Relaxed structures from a DFT study of interstitial H next to interstitial O in Ga2O3 (C2/m)

They can include metastable forms, forms that only their symmetry keeps from distorting, and reference structures, such as a clean host or a free molecule. Many lattices were held, and may come from another functional. Learned potentials proposed many of the starting structures, and made any amorphous part.

A supercell with the defect (32 Ga, 1 H and 49 O atoms, charge -1), relaxed in r2SCAN:
82
Lattice="-7.5171 -1.5199 5.6388 -6.1283 7.5996 -0.0022 -4.7395 -7.5996 -5.6432" pbc="T T T"
O -8.838 -2.996 -5.287
Ga -6.967 -6.07 -4.592
Ga -6.933 -3.056 -4.608
O -5.051 -6.071 -4.227
O -11.168 -1.479 -4.232
Ga -4.031 -4.56 -3.996
Ga -10.138 -2.972 -3.957
Ga -10.155 0.026 -3.97
O -7.331 -1.55 -3.458
O -7.333 -7.568 -3.401
O -7.326 -4.562 -3.421
O -9.664 -6.062 -2.208
O -9.694 -3.043 -2.192
O -3.569 -1.485 -2.191
O -9.684 -0.002 -2.185
O -9.675 3.063 -2.23
Ga -6.798 -4.59 -1.672
Ga -12.94 -3.054 -1.685
Ga -6.888 -1.556 -1.681
Ga -12.921 -0.005 -1.661
Ga -6.81 1.517 -1.661
O -5.831 -3.048 -1.421
O -11.936 -1.526 -1.359
O -11.91 1.505 -1.363
O -5.911 3.101 -1.35
O -11.975 -4.577 -1.335
O -5.913 -0.056 -1.322
Ga -9.997 -7.602 -1.061
Ga -3.943 -3.033 -1.052
Ga -10.073 -4.569 -1.048
Ga -10.023 -1.53 -1.014
Ga -4.03 -0.046 -0.951
Ga -9.983 1.538 -1.05
O -8.15 -4.6 -0.387
O -14.289 -3.044 -0.384
O -8.187 -1.589 -0.392
O -14.268 -0.011 -0.362
O -8.158 1.559 -0.402
O -8.18 4.627 -0.382
O -2.083 -0.028 -0.286
O -10.22 -3.072 0.348
O -10.188 3.048 0.313
O -10.191 -6.074 0.369
O -16.327 -1.529 0.374
O -4.145 -1.523 0.378
O -4.137 1.522 0.378
O -10.2 -0.018 0.467
Ga -8.251 -3.129 0.943
Ga -8.238 3.137 0.931
Ga -14.476 -1.56 1.031
Ga -14.468 1.504 1.05
Ga -8.352 6.129 1.065
O -6.332 -3.126 1.298
O -12.575 -1.59 1.329
Ga -8.418 0.007 1.327
O -12.555 1.545 1.318
O -6.34 3.119 1.319
O -12.549 -4.564 1.391
O -6.46 0.013 1.413
Ga -11.691 -0.026 1.599
Ga -11.523 -3.066 1.667
Ga -5.509 -1.539 1.677
Ga -5.485 1.544 1.694
Ga -11.463 2.999 1.658
O -8.394 -1.756 2.133
O -8.452 1.773 2.122
O -8.699 -4.586 2.178
O -14.766 -0.029 2.193
O -8.672 4.611 2.186
O -9.247 -0.001 3.319
H -10.236 -0.001 3.418
O -11.084 2.999 3.45
O -11.059 6.058 3.42
O -11.576 -0.007 3.461
Ga -14.368 3.111 3.937
Ga -8.225 -1.452 3.988
Ga -8.239 1.472 3.971
O -13.352 4.591 4.313
O -7.096 0.013 4.383
Ga -11.443 4.565 4.583
Ga -11.551 1.565 4.685
O -9.597 1.558 5.343

A supercell with the defect (32 Ga, 1 H and 49 O atoms, charge -1), relaxed in HSE06:
82
Lattice="-7.5171 -1.5199 5.6388 -6.1283 7.5996 -0.0022 -4.7395 -7.5996 -5.6432" pbc="T T T"
O -8.838 -2.999 -5.28
Ga -6.964 -6.071 -4.588
Ga -6.929 -3.058 -4.607
O -5.042 -6.071 -4.234
O -11.157 -1.479 -4.239
Ga -4.036 -4.559 -4
Ga -10.146 -2.977 -3.962
Ga -10.158 0.025 -3.971
O -7.305 -1.552 -3.456
O -7.306 -7.57 -3.398
O -7.301 -4.564 -3.416
O -9.689 -6.059 -2.212
O -9.724 -3.045 -2.197
O -3.594 -1.486 -2.193
O -9.708 0.001 -2.185
O -9.701 3.065 -2.233
Ga -6.795 -4.587 -1.666
Ga -12.935 -3.052 -1.682
Ga -6.88 -1.555 -1.679
Ga -12.916 -0.004 -1.657
Ga -6.811 1.519 -1.662
O -5.835 -3.048 -1.412
O -11.942 -1.524 -1.353
O -11.917 1.507 -1.357
O -5.909 3.095 -1.354
O -11.983 -4.577 -1.334
O -5.918 -0.051 -1.323
Ga -9.999 -7.601 -1.067
Ga -3.945 -3.033 -1.053
Ga -9.987 1.543 -1.055
Ga -10.078 -4.568 -1.049
Ga -10.025 -1.532 -1.019
Ga -4.035 -0.047 -0.95
O -8.153 -4.594 -0.392
O -14.292 -3.041 -0.393
O -8.193 -1.602 -0.412
O -14.274 -0.008 -0.374
O -8.165 1.571 -0.42
O -8.181 4.619 -0.39
O -2.083 -0.031 -0.289
O -10.19 3.048 0.325
O -10.189 -6.071 0.379
O -10.223 -3.074 0.357
O -16.323 -1.532 0.386
O -4.142 -1.52 0.384
O -4.135 1.521 0.385
O -10.195 -0.02 0.482
Ga -8.253 -3.124 0.946
Ga -8.239 3.134 0.934
Ga -14.473 -1.561 1.032
Ga -14.467 1.505 1.053
Ga -8.344 6.131 1.066
O -6.331 -3.122 1.298
O -12.571 -1.584 1.329
Ga -8.419 0.007 1.336
O -12.55 1.539 1.317
O -6.335 3.115 1.308
O -12.544 -4.563 1.386
O -6.455 0.01 1.407
Ga -11.69 -0.026 1.605
Ga -11.533 -3.064 1.664
Ga -5.51 -1.539 1.673
Ga -5.493 1.543 1.689
Ga -11.478 3.001 1.655
O -8.386 -1.749 2.13
O -8.426 1.765 2.12
O -8.672 -4.586 2.182
O -14.747 -0.028 2.192
O -8.644 4.613 2.188
O -9.239 0.001 3.326
H -10.224 -0.003 3.424
O -11.106 3 3.445
O -11.082 6.057 3.418
O -11.562 -0.009 3.463
Ga -14.36 3.106 3.943
Ga -8.22 -1.451 3.988
Ga -8.233 1.469 3.974
O -13.359 4.591 4.312
O -7.094 0.011 4.384
Ga -11.448 4.565 4.582
Ga -11.551 1.565 4.684
O -9.598 1.561 5.342

A supercell with the defect (32 Ga, 1 H and 49 O atoms, charge -1), relaxed in PBEsol:
82
Lattice="-7.5171 -1.5199 5.6388 -6.1283 7.5996 -0.0022 -4.7395 -7.5996 -5.6432" pbc="T T T"
O -8.839 -2.995 -5.287
Ga -6.965 -6.07 -4.589
Ga -6.931 -3.057 -4.604
O -5.048 -6.071 -4.224
O -11.166 -1.479 -4.229
Ga -4.03 -4.56 -3.995
Ga -10.138 -2.972 -3.954
Ga -10.155 0.025 -3.969
O -7.338 -1.552 -3.457
O -7.341 -7.568 -3.399
O -7.332 -4.563 -3.419
O -9.657 -6.059 -2.208
O -9.687 -3.042 -2.191
O -3.563 -1.485 -2.19
O -9.677 -0.001 -2.185
O -9.669 3.063 -2.229
Ga -6.798 -4.59 -1.672
Ga -12.94 -3.053 -1.686
Ga -6.89 -1.556 -1.681
Ga -12.922 -0.004 -1.663
Ga -6.813 1.516 -1.663
O -5.834 -3.048 -1.422
O -11.938 -1.525 -1.361
O -11.913 1.505 -1.363
O -5.913 3.097 -1.354
O -11.978 -4.576 -1.334
O -5.915 -0.055 -1.328
Ga -9.995 -7.601 -1.067
Ga -10.075 -4.567 -1.051
Ga -3.945 -3.033 -1.054
Ga -9.984 1.538 -1.053
Ga -10.025 -1.528 -1.017
Ga -4.034 -0.049 -0.95
O -8.151 -4.598 -0.386
O -14.289 -3.044 -0.384
O -8.188 -1.583 -0.391
O -14.268 -0.01 -0.362
O -8.158 1.555 -0.402
O -8.179 4.625 -0.382
O -2.082 -0.03 -0.282
O -10.22 -3.07 0.349
O -10.187 3.045 0.313
O -10.192 -6.072 0.369
O -16.328 -1.531 0.374
O -4.147 -1.526 0.378
O -4.138 1.522 0.375
O -10.202 -0.017 0.463
Ga -8.25 -3.128 0.945
Ga -8.235 3.137 0.931
Ga -14.477 -1.562 1.033
Ga -14.47 1.504 1.055
Ga -8.351 6.13 1.071
O -6.329 -3.127 1.298
O -12.575 -1.591 1.328
Ga -8.417 0.007 1.323
O -12.555 1.546 1.317
O -6.334 3.119 1.317
O -12.547 -4.564 1.394
O -6.455 0.013 1.409
Ga -11.695 -0.026 1.592
Ga -11.523 -3.066 1.669
Ga -5.512 -1.54 1.679
Ga -5.485 1.544 1.695
Ga -11.463 2.998 1.66
O -8.385 -1.752 2.13
O -8.448 1.771 2.118
O -8.707 -4.585 2.179
O -14.773 -0.03 2.191
O -8.677 4.61 2.186
O -9.242 -0.001 3.323
H -10.253 -0.002 3.422
O -11.052 6.057 3.419
O -11.574 -0.008 3.458
O -11.078 2.998 3.45
Ga -14.367 3.11 3.936
Ga -8.222 -1.451 3.989
Ga -8.236 1.471 3.971
O -13.355 4.59 4.315
O -7.094 0.013 4.389
Ga -11.445 4.566 4.58
Ga -11.554 1.567 4.686
O -9.597 1.559 5.347

A supercell with the defect (32 Ga, 1 H and 49 O atoms, charge -1), relaxed in RPBE:
82
Lattice="-7.5171 -1.5199 5.6388 -6.1283 7.5996 -0.0022 -4.7395 -7.5996 -5.6432" pbc="T T T"
O -8.848 -2.993 -5.296
Ga -6.973 -6.069 -4.586
Ga -6.936 -3.054 -4.596
O -5.058 -6.07 -4.211
O -11.178 -1.481 -4.213
Ga -4.024 -4.562 -3.993
Ga -10.152 0.024 -3.969
Ga -10.127 -2.968 -3.947
O -7.389 -1.552 -3.452
O -7.392 -7.567 -3.393
O -7.377 -4.562 -3.414
O -9.606 -6.061 -2.211
O -9.63 -3.038 -2.193
O -3.506 -1.48 -2.196
O -9.63 -0.004 -2.196
O -9.617 3.061 -2.236
Ga -6.799 -4.594 -1.678
Ga -12.947 -3.056 -1.69
Ga -6.903 -1.56 -1.684
Ga -12.928 -0.007 -1.668
Ga -6.803 1.513 -1.661
O -5.828 -3.048 -1.437
O -11.932 -1.528 -1.376
O -11.902 1.5 -1.378
O -11.967 -4.575 -1.344
O -5.911 -0.068 -1.328
O -5.919 3.109 -1.346
Ga -9.988 -7.602 -1.072
Ga -10.063 -4.567 -1.059
Ga -3.936 -3.032 -1.063
Ga -9.971 1.533 -1.061
Ga -10.019 -1.525 -1.02
Ga -4.025 -0.049 -0.959
O -8.14 -4.599 -0.378
O -14.28 -3.046 -0.372
O -8.177 -1.559 -0.366
O -8.141 1.531 -0.382
O -8.17 4.63 -0.37
O -14.255 -0.012 -0.347
O -2.075 -0.032 -0.27
O -10.224 -3.067 0.336
O -10.193 3.044 0.293
O -10.199 -6.075 0.357
O -16.338 -1.528 0.361
O -4.156 -1.531 0.368
O -10.218 -0.015 0.445
O -4.144 1.523 0.365
Ga -8.236 3.138 0.933
Ga -8.252 -3.131 0.951
Ga -14.486 -1.561 1.042
Ga -14.479 1.504 1.065
Ga -8.366 6.127 1.083
O -6.332 -3.133 1.314
O -12.582 -1.601 1.334
Ga -8.417 0.008 1.295
O -12.563 1.557 1.322
O -6.342 3.119 1.349
O -12.55 -4.562 1.41
O -6.456 0.017 1.422
Ga -11.703 -0.025 1.579
Ga -11.508 -3.067 1.673
Ga -5.508 -1.54 1.682
Ga -5.471 1.544 1.703
Ga -11.441 2.996 1.663
O -8.422 -1.755 2.135
O -8.508 1.777 2.119
O -8.76 -4.583 2.183
O -14.814 -0.03 2.204
O -8.731 4.605 2.193
O -9.269 -0.003 3.334
O -11.604 -0.005 3.447
H -10.264 0 3.416
O -11.027 2.993 3.447
O -11.006 6.058 3.413
Ga -14.378 3.119 3.929
Ga -8.227 -1.453 3.991
Ga -8.244 1.476 3.966
O -13.345 4.591 4.308
O -7.091 0.017 4.376
Ga -11.433 4.565 4.571
Ga -11.55 1.568 4.678
O -9.587 1.562 5.355
